Relaxed surfaces of MgPt3O6 (Cmmm)

Miller indices refer to the conventional cell with roughly a = 7.1 Å, b = 9.9 Å, c = 3.2 Å. A slab's termination, or an adsorbate's site, needn't be the most stable one. Unless it was free, the lattice is the bulk crystal's, which may come from another functional.

A (021) slab (4 Mg, 24 O and 12 Pt atoms), relaxed in r2SCAN:
40
Lattice="6.8767 0 0 -3.217 6.0778 0 0 0 23.7261" pbc="T T F"
O 1.638 1.389 7.134
O 3.199 3.98 7.134
O 0.223 4.007 7.376
Pt 3.315 2.144 7.786
Pt 0.042 2.082 7.901
Mg -1.561 5.08 7.948
Pt 1.839 5.066 7.901
O 6.72 0.094 8.425
O 3.489 0.276 8.515
O 5.048 2.865 8.515
O 0.131 2.266 9.916
O 1.718 4.902 9.916
O -1.383 4.973 10.013
Pt 3.451 0.005 10.523
Pt 1.84 3.033 10.513
Pt 5.27 3.025 10.523
Mg -3.182 6.057 10.52
O 5.077 1.084 11.074
O 1.971 1.192 11.188
O 3.528 3.779 11.188
O -1.346 3.189 12.538
O 0.212 5.776 12.538
O -2.894 5.883 12.653
Pt 1.949 0.885 13.203
Mg 5.365 0.91 13.207
Pt 0.343 3.934 13.213
Pt 3.789 3.942 13.203
O 3.565 1.994 13.713
O 0.465 2.065 13.81
O 2.052 4.701 13.81
O 1.911 0.613 15.211
O 4.012 4.102 15.211
O 5.556 0.795 15.301
Pt 0.343 1.901 15.825
Mg 3.743 1.887 15.778
Pt 2.14 4.885 15.825
Pt -1.133 4.823 15.94
O 1.96 2.961 16.35
O -1.016 2.987 16.592
O 0.544 5.579 16.592
